Relaxed structures from a DFT study of O on As's site at the As core of the 30° Shockley partial in GaAs (F-43m)

They can include metastable forms and reference structures, such as a clean host or a free molecule. Learned potentials proposed many of the starting structures, and made any amorphous part.

The defect in the dipole's cell (As287Ga288O, charge +1), relaxed in r2SCAN:
576
Lattice="21.4436 -19.6645 0.9696 20.3312 19.6645 -0.8532 0 0 16.0337" pbc="T T T"
As 12.492 9.402 -0.361
Ga 28.728 10.24 -0.283
As 17.195 6.136 -0.184
As 24.155 6.126 -0.152
Ga 19.518 6.941 -0.151
Ga 26.462 6.945 -0.205
As 19.482 9.393 -0.163
As 26.428 9.401 -0.207
Ga 14.826 10.214 -0.233
Ga 21.798 10.201 -0.156
As 14.851 12.675 -0.205
Ga 17.275 3.69 -0.119
Ga 24.226 3.673 -0.098
As 21.79 12.655 -0.12
Ga 17.183 13.489 -0.131
Ga 24.096 13.465 -0.146
As 24.114 15.917 -0.07
Ga 15.27 0.447 0.048
Ga 22.039 0.402 0.043
As 17.251 15.945 -0.045
Ga 19.582 16.778 -0.018
As 12.984 -0.378 0.136
Ga 26.865 -2.859 0.235
Ga 13.351 -2.747 0.236
As 31.644 -3.586 0.394
Ga 31.622 -6.068 0.495
Ga 10.584 -5.978 0.503
O 10.28 -4.025 0.528
As 8.357 -6.981 0.605
Ga 6.072 -2.934 0.729
Ga 34.001 -2.804 0.861
As 6.154 -0.462 0.864
Ga 3.917 0.435 0.969
As 41.225 -0.424 1.101
Ga 38.935 0.414 1.161
As 4.229 2.874 1.203
As 34.164 -0.36 1.279
Ga 6.598 3.648 1.265
As 6.643 6.114 1.367
Ga 34.486 3.76 1.505
As 34.519 6.208 1.535
Ga 8.98 6.92 1.556
Ga 11.326 10.251 1.617
As 9.639 -0.751 1.749
As 11.422 2.784 1.684
As 32.19 3.002 1.675
As 13.684 6.121 1.721
Ga 29.908 7.004 1.672
As 29.882 9.45 1.697
Ga 13.739 3.665 1.803
Ga 27.683 3.682 1.849
As 27.623 6.14 1.79
Ga 16.014 6.942 1.807
As 15.995 9.398 1.785
As 22.952 9.382 1.844
Ga 18.321 10.211 1.84
Ga 25.259 10.189 1.808
As 25.23 12.636 1.844
As 18.438 2.86 1.91
As 25.387 2.857 1.91
Ga 20.753 3.671 1.92
As 20.678 6.121 1.862
Ga 22.991 6.931 1.853
As 18.332 12.668 1.877
Ga 20.65 13.484 1.897
As 23.226 -0.42 2.046
As 30.045 -0.407 1.954
Ga 25.527 0.403 2.008
As 20.705 15.94 1.982
Ga 23.018 16.77 1.967
As 16.289 -0.402 2.116
Ga 11.764 0.377 2.109
Ga 18.595 0.415 2.067
As 18.73 -16.786 2.209
Ga 21.042 -15.958 2.175
As 21.047 -3.686 2.187
Ga 9.584 -3.19 2.192
Ga 16.417 -2.85 2.196
Ga 23.362 -2.871 2.19
As 21.105 -13.503 2.251
Ga 16.495 -12.665 2.312
Ga 23.426 -12.689 2.26
As 16.498 -10.213 2.336
As 23.449 -10.232 2.288
Ga 18.81 -9.406 2.289
Ga 25.775 -9.422 2.331
As 18.789 -6.951 2.271
As 25.768 -6.964 2.304
Ga 14.139 -6.174 2.332
Ga 21.104 -6.139 2.254
As 14.083 -3.71 2.307
As 28.054 -3.681 2.283
Ga 30.375 -2.821 2.32
Ga 11.837 -9.361 2.428
As 11.8 -6.875 2.441
Ga 28.094 -6.138 2.376
Ga 32.171 0.659 2.376
As 30.448 -10.267 2.482
As 32.791 -6.937 2.535
Ga 7.188 -6.225 2.627
As 7.255 -3.79 2.651
Ga 35.132 -6.148 2.757
As 35.191 -3.69 2.843
Ga 7.518 0.344 2.754
Ga 37.547 -2.886 2.939
As 2.837 -0.431 2.975
Ga 0.551 0.42 3.036
As 37.79 -0.431 3.148
Ga 35.507 0.374 3.244
As 7.815 2.776 3.254
As 35.614 2.867 3.459
Ga 33.363 7.029 3.547
Ga 10.17 3.578 3.611
As 10.164 6.062 3.592
As 12.492 9.403 3.649
Ga 31.084 3.853 3.689
As 31.047 6.271 3.679
Ga 12.491 6.929 3.699
Ga 28.725 10.222 3.725
As 14.93 2.856 3.848
As 28.843 2.864 3.841
As 17.189 6.126 3.826
Ga 26.463 6.943 3.802
As 19.485 9.393 3.845
As 26.425 9.394 3.8
Ga 14.824 10.221 3.777
As 14.843 12.684 3.807
As 21.92 2.852 3.933
Ga 17.259 3.675 3.895
Ga 24.224 3.668 3.909
As 24.158 6.121 3.855
Ga 19.513 6.938 3.859
Ga 21.803 10.207 3.853
As 21.805 12.664 3.889
Ga 17.174 13.491 3.884
Ga 24.115 13.481 3.866
As 24.193 15.939 3.927
Ga 22.07 0.402 4.041
Ga 28.917 0.381 3.979
As 17.233 15.947 3.978
Ga 19.561 16.776 4
As 19.772 -0.416 4.063
As 26.631 -0.423 4.056
Ga 15.068 0.419 4.095
As 22.186 -16.784 4.173
Ga 17.577 -15.959 4.231
Ga 24.516 -15.959 4.182
As 17.56 -3.687 4.206
As 24.533 -3.696 4.217
Ga 19.874 -2.866 4.174
As 12.744 -0.431 4.217
As 17.635 -13.499 4.299
As 24.584 -13.504 4.267
Ga 19.947 -12.683 4.263
Ga 26.919 -12.7 4.327
As 19.962 -10.226 4.291
As 26.952 -10.236 4.348
Ga 15.335 -9.404 4.345
Ga 22.28 -9.414 4.287
As 15.309 -6.952 4.331
As 22.265 -6.958 4.268
Ga 17.62 -6.141 4.269
Ga 24.588 -6.149 4.292
Ga 12.909 -2.872 4.307
Ga 26.852 -2.868 4.251
As 13.018 -10.184 4.409
As 29.298 -6.938 4.407
As 10.623 -3.693 4.408
As 31.661 -3.584 4.399
Ga 29.284 -9.412 4.458
Ga 10.666 -6.153 4.506
Ga 31.628 -6.067 4.5
As 8.374 -6.997 4.605
Ga 6.186 -2.912 4.723
As 6.419 -0.453 4.827
Ga 34.042 -2.84 4.855
Ga 4.088 0.41 4.938
Ga 32.258 0.656 4.86
As 41.154 -0.423 5.13
Ga 38.865 0.419 5.204
As 4.253 2.865 5.2
As 34.381 -0.424 5.276
Ga 6.605 3.655 5.252
As 6.65 6.12 5.36
Ga 34.505 3.773 5.478
As 34.521 6.22 5.533
As 32.228 2.982 5.638
Ga 8.986 6.924 5.556
Ga 11.326 10.255 5.624
As 11.388 2.787 5.717
As 13.678 6.115 5.734
Ga 29.898 7.004 5.712
As 29.882 9.441 5.717
Ga 13.726 3.654 5.818
Ga 27.672 3.68 5.828
As 27.614 6.136 5.8
Ga 16.01 6.939 5.814
As 15.995 9.396 5.791
Ga 18.322 10.209 5.846
Ga 25.263 10.191 5.817
As 30.246 -0.35 5.947
As 18.442 2.858 5.916
As 25.377 2.852 5.919
Ga 20.754 3.671 5.927
As 20.681 6.122 5.868
Ga 22.994 6.931 5.858
As 22.955 9.383 5.852
As 25.25 12.64 5.853
As 18.338 12.666 5.881
Ga 20.657 13.486 5.901
Ga 18.602 0.412 6.04
Ga 25.487 0.399 6.046
As 20.726 15.942 5.976
Ga 23.044 16.778 5.954
As 16.309 -0.418 6.061
As 23.196 -0.426 6.073
As 18.714 -16.781 6.222
Ga 21.031 -15.955 6.187
As 21.031 -3.688 6.196
Ga 16.4 -2.868 6.203
Ga 23.348 -2.876 6.198
As 21.098 -13.499 6.261
Ga 16.496 -12.659 6.316
Ga 23.419 -12.68 6.269
As 16.492 -10.208 6.342
As 23.448 -10.225 6.296
Ga 18.803 -9.402 6.297
Ga 25.777 -9.415 6.339
As 25.775 -6.955 6.311
As 18.777 -6.948 6.28
Ga 14.149 -6.161 6.346
Ga 21.094 -6.141 6.263
As 14.106 -3.709 6.274
As 28.077 -3.662 6.286
Ga 30.403 -2.784 6.318
Ga 11.62 0.393 6.285
Ga 11.866 -9.442 6.446
Ga 28.104 -6.125 6.382
As 30.45 -10.264 6.488
As 11.856 -7.002 6.45
As 32.788 -6.933 6.546
Ga 7.22 -6.227 6.637
Ga 9.515 -3.014 6.595
As 7.226 -3.787 6.718
Ga 35.127 -6.144 6.777
As 35.176 -3.685 6.88
As 2.874 -0.42 6.918
Ga 37.527 -2.871 6.962
Ga 0.582 0.42 6.994
Ga 7.354 0.431 6.954
As 37.704 -0.409 7.204
As 9.517 -0.625 7.256
Ga 35.408 0.461 7.335
As 7.761 2.848 7.289
As 35.592 2.925 7.481
Ga 10.146 3.608 7.63
As 10.155 6.083 7.605
Ga 33.366 7 7.57
Ga 31.085 3.731 7.676
As 31.066 6.184 7.679
Ga 12.488 6.937 7.708
As 12.493 9.409 7.656
Ga 28.717 10.218 7.733
As 28.815 2.883 7.839
As 17.197 6.135 7.833
Ga 26.455 6.932 7.812
As 26.421 9.384 7.809
Ga 14.828 10.219 7.784
As 14.853 12.679 7.811
Ga 29.004 0.439 7.912
As 21.916 2.849 7.944
As 14.952 2.857 7.851
Ga 17.266 3.686 7.898
Ga 24.221 3.667 7.919
As 24.15 6.119 7.865
Ga 19.518 6.943 7.866
As 19.486 9.395 7.854
Ga 21.802 10.206 7.861
As 21.803 12.661 7.897
Ga 17.184 13.492 7.886
Ga 24.112 13.474 7.87
As 24.148 15.928 7.947
As 26.703 -0.413 8.032
As 17.259 15.948 7.972
Ga 19.593 16.78 8.002
As 19.729 -0.416 8.079
Ga 15.218 0.422 8.067
Ga 22.032 0.398 8.06
As 22.194 -16.784 8.171
Ga 17.575 -15.951 8.248
Ga 24.522 -15.959 8.18
As 17.554 -3.685 8.218
As 24.54 -3.69 8.219
Ga 19.863 -2.866 8.188
Ga 26.862 -2.861 8.25
As 12.974 -0.454 8.158
As 17.63 -13.492 8.311
As 24.587 -13.504 8.266
Ga 19.943 -12.68 8.274
Ga 26.923 -12.705 8.329
As 19.96 -10.222 8.299
Ga 22.28 -9.411 8.297
As 15.306 -6.956 8.349
As 22.266 -6.956 8.274
Ga 17.614 -6.139 8.286
Ga 24.59 -6.146 8.298
Ga 12.978 -2.915 8.297
As 26.952 -10.24 8.354
Ga 15.33 -9.41 8.36
As 29.294 -6.94 8.416
As 31.644 -3.584 8.411
As 13.02 -10.215 8.451
Ga 29.283 -9.415 8.465
Ga 10.716 -6.298 8.495
Ga 31.622 -6.067 8.511
As 10.749 -3.889 8.5
As 8.385 -7.013 8.617
Ga 6.11 -2.9 8.744
Ga 34 -2.801 8.877
As 6.144 -0.429 8.883
Ga 3.904 0.44 8.987
As 41.228 -0.421 9.119
Ga 38.936 0.416 9.179
As 4.22 2.881 9.22
As 34.164 -0.357 9.296
Ga 6.578 3.685 9.282
As 6.637 6.139 9.385
Ga 34.483 3.769 9.531
As 34.513 6.218 9.569
Ga 8.98 6.929 9.573
Ga 11.327 10.255 9.634
As 11.43 2.814 9.697
As 32.189 3.003 9.694
As 13.69 6.134 9.737
Ga 29.904 6.995 9.69
As 29.885 9.435 9.714
As 9.587 -0.63 9.79
Ga 13.745 3.681 9.811
As 27.62 6.132 9.807
Ga 16.019 6.95 9.821
As 15.999 9.405 9.801
Ga 25.266 10.196 9.822
As 18.437 2.858 9.925
As 25.385 2.853 9.926
Ga 20.751 3.671 9.936
Ga 27.682 3.676 9.866
As 20.68 6.123 9.878
Ga 22.993 6.934 9.87
As 22.957 9.386 9.86
Ga 18.325 10.216 9.855
As 25.258 12.648 9.855
As 18.336 12.672 9.891
Ga 20.655 13.488 9.91
As 30.046 -0.407 9.972
Ga 25.526 0.4 10.024
As 20.724 15.944 10
Ga 23.045 16.772 9.987
As 16.285 -0.413 10.123
As 23.225 -0.423 10.061
Ga 11.763 0.405 10.081
Ga 18.585 0.412 10.082
As 18.729 -16.784 10.225
Ga 21.042 -15.957 10.192
As 21.045 -3.688 10.197
Ga 16.405 -2.863 10.222
Ga 23.36 -2.874 10.203
As 21.104 -13.502 10.266
Ga 16.49 -12.661 10.332
Ga 23.425 -12.688 10.277
As 23.447 -10.231 10.303
Ga 18.804 -9.404 10.308
Ga 25.775 -9.423 10.348
As 18.781 -6.951 10.289
As 25.767 -6.965 10.32
Ga 21.098 -6.141 10.272
As 14.112 -3.707 10.312
As 28.053 -3.682 10.298
Ga 30.374 -2.821 10.337
As 16.491 -10.21 10.356
Ga 14.147 -6.16 10.365
Ga 28.093 -6.138 10.393
Ga 32.172 0.661 10.395
As 30.448 -10.26 10.5
Ga 11.867 -9.437 10.489
As 11.854 -6.995 10.515
Ga 9.559 -3.011 10.48
As 32.792 -6.934 10.552
Ga 7.229 -6.214 10.636
As 7.26 -3.769 10.694
Ga 35.133 -6.146 10.774
Ga 7.502 0.411 10.766
As 35.192 -3.688 10.859
Ga 37.548 -2.884 10.954
As 2.84 -0.427 10.999
Ga 0.553 0.419 11.057
As 37.791 -0.43 11.165
Ga 35.507 0.374 11.262
As 7.796 2.822 11.273
As 35.615 2.867 11.478
Ga 10.164 3.586 11.62
As 10.163 6.069 11.611
Ga 33.363 7.034 11.599
Ga 31.085 3.854 11.709
As 31.046 6.272 11.701
Ga 12.491 6.932 11.715
As 12.493 9.405 11.666
Ga 28.727 10.223 11.735
As 17.19 6.127 11.842
Ga 26.464 6.945 11.817
As 26.427 9.395 11.815
Ga 14.824 10.223 11.793
As 14.844 12.685 11.822
As 14.931 2.857 11.858
As 21.922 2.853 11.949
As 28.844 2.865 11.859
Ga 17.26 3.676 11.909
Ga 24.225 3.669 11.924
As 24.159 6.123 11.871
Ga 19.514 6.94 11.875
As 19.487 9.394 11.861
Ga 21.804 10.208 11.868
As 21.809 12.666 11.901
Ga 17.175 13.491 11.898
Ga 24.12 13.484 11.871
Ga 28.917 0.382 11.997
As 17.234 15.947 11.991
As 24.211 15.941 11.962
Ga 19.563 16.776 12.012
As 19.776 -0.416 12.075
As 26.632 -0.423 12.073
Ga 15.07 0.418 12.091
Ga 22.072 0.404 12.056
As 22.186 -16.784 12.19
Ga 17.578 -15.959 12.248
Ga 24.514 -15.957 12.202
As 17.589 -3.69 12.213
As 24.533 -3.696 12.232
Ga 19.894 -2.866 12.193
As 12.745 -0.437 12.195
As 17.636 -13.499 12.316
As 24.584 -13.503 12.286
Ga 19.947 -12.684 12.281
As 19.962 -10.226 12.307
Ga 22.281 -9.414 12.305
As 22.265 -6.959 12.284
Ga 24.589 -6.15 12.309
Ga 17.625 -6.143 12.298
Ga 12.921 -2.879 12.289
Ga 26.852 -2.868 12.268
Ga 26.918 -12.697 12.353
As 26.951 -10.234 12.369
Ga 15.335 -9.404 12.374
As 15.313 -6.953 12.362
As 29.297 -6.937 12.424
As 31.66 -3.584 12.416
As 13.019 -10.179 12.496
Ga 29.284 -9.411 12.477
Ga 10.67 -6.146 12.504
Ga 31.628 -6.067 12.517
As 8.379 -6.995 12.627
As 10.643 -3.684 12.627
Ga 6.211 -2.91 12.753
As 6.429 -0.452 12.837
Ga 34.041 -2.841 12.87
Ga 32.257 0.655 12.878
Ga 4.096 0.409 12.963
As 41.156 -0.424 13.149
Ga 38.867 0.418 13.222
As 4.254 2.864 13.219
As 34.381 -0.426 13.292
Ga 6.605 3.652 13.285
As 6.651 6.117 13.388
Ga 34.508 3.766 13.502
As 34.528 6.211 13.565
Ga 8.985 6.923 13.576
Ga 11.326 10.254 13.642
As 11.379 2.773 13.728
As 32.228 2.982 13.656
As 13.673 6.108 13.75
Ga 29.904 7.017 13.73
As 29.882 9.461 13.736
Ga 13.721 3.645 13.824
Ga 27.675 3.688 13.846
As 27.619 6.146 13.817
Ga 16.007 6.935 13.829
As 15.993 9.393 13.807
Ga 25.259 10.184 13.831
As 18.445 2.862 13.93
As 25.38 2.857 13.936
Ga 20.758 3.673 13.943
As 20.682 6.123 13.885
Ga 22.994 6.93 13.875
As 22.952 9.381 13.869
Ga 18.32 10.207 13.862
As 25.226 12.631 13.865
As 18.336 12.663 13.896
Ga 20.655 13.484 13.913
As 30.246 -0.35 13.965
As 20.716 15.94 13.991
Ga 23.031 16.775 13.967
As 16.319 -0.408 14.066
As 23.2 -0.423 14.089
Ga 18.616 0.418 14.052
Ga 25.49 0.403 14.063
As 18.716 -16.783 14.239
Ga 21.033 -15.956 14.205
As 14.157 -3.715 14.241
As 21.044 -3.687 14.216
Ga 16.467 -2.851 14.209
Ga 23.359 -2.874 14.217
Ga 11.619 0.367 14.246
As 21.1 -13.5 14.278
Ga 16.501 -12.662 14.336
Ga 23.421 -12.681 14.289
As 23.45 -10.225 14.313
Ga 18.811 -9.406 14.318
As 18.789 -6.952 14.3
As 25.776 -6.955 14.33
Ga 21.103 -6.14 14.282
As 28.077 -3.662 14.304
Ga 30.403 -2.784 14.335
As 16.5 -10.211 14.363
Ga 25.778 -9.415 14.36
Ga 14.146 -6.171 14.377
Ga 28.105 -6.124 14.4
As 30.45 -10.266 14.507
Ga 11.84 -9.349 14.512
As 11.803 -6.86 14.54
As 32.788 -6.935 14.563
Ga 7.187 -6.243 14.649
Ga 35.127 -6.146 14.794
As 7.238 -3.81 14.77
As 35.175 -3.686 14.896
Ga 9.582 -3.183 14.909
As 2.878 -0.424 14.937
Ga 37.526 -2.874 14.976
Ga 0.585 0.419 15.012
Ga 7.391 0.357 14.969
As 37.706 -0.413 15.22
As 9.575 -0.734 15.294
As 7.779 2.793 15.303
Ga 35.41 0.452 15.352
As 35.598 2.913 15.498
Ga 10.146 3.591 15.648
As 10.155 6.07 15.622
Ga 33.362 7.013 15.586
Ga 31.086 3.734 15.693
As 31.067 6.19 15.696
Ga 12.486 6.929 15.725
Ga 29.004 0.442 15.929
As 14.954 2.87 15.867
As 28.816 2.888 15.856
As 26.704 -0.41 16.049
As 21.92 2.854 15.961
As 19.734 -0.412 16.095
As 22.196 -16.785 16.189
Ga 24.525 -15.962 16.199
As 17.572 -3.683 16.237
As 24.544 -3.687 16.24
Ga 19.883 -2.861 16.208
Ga 17.578 -15.955 16.264
As 17.636 -13.496 16.327
As 24.588 -13.507 16.285
Ga 19.948 -12.682 16.292
As 19.967 -10.225 16.317
Ga 22.285 -9.411 16.315
As 22.272 -6.956 16.293
Ga 17.628 -6.14 16.302
Ga 24.595 -6.143 16.317
Ga 26.925 -12.71 16.354
As 26.953 -10.244 16.375
Ga 15.336 -9.411 16.377
As 15.317 -6.956 16.366
As 29.294 -6.941 16.434
As 13.018 -10.19 16.468
Ga 29.283 -9.416 16.484
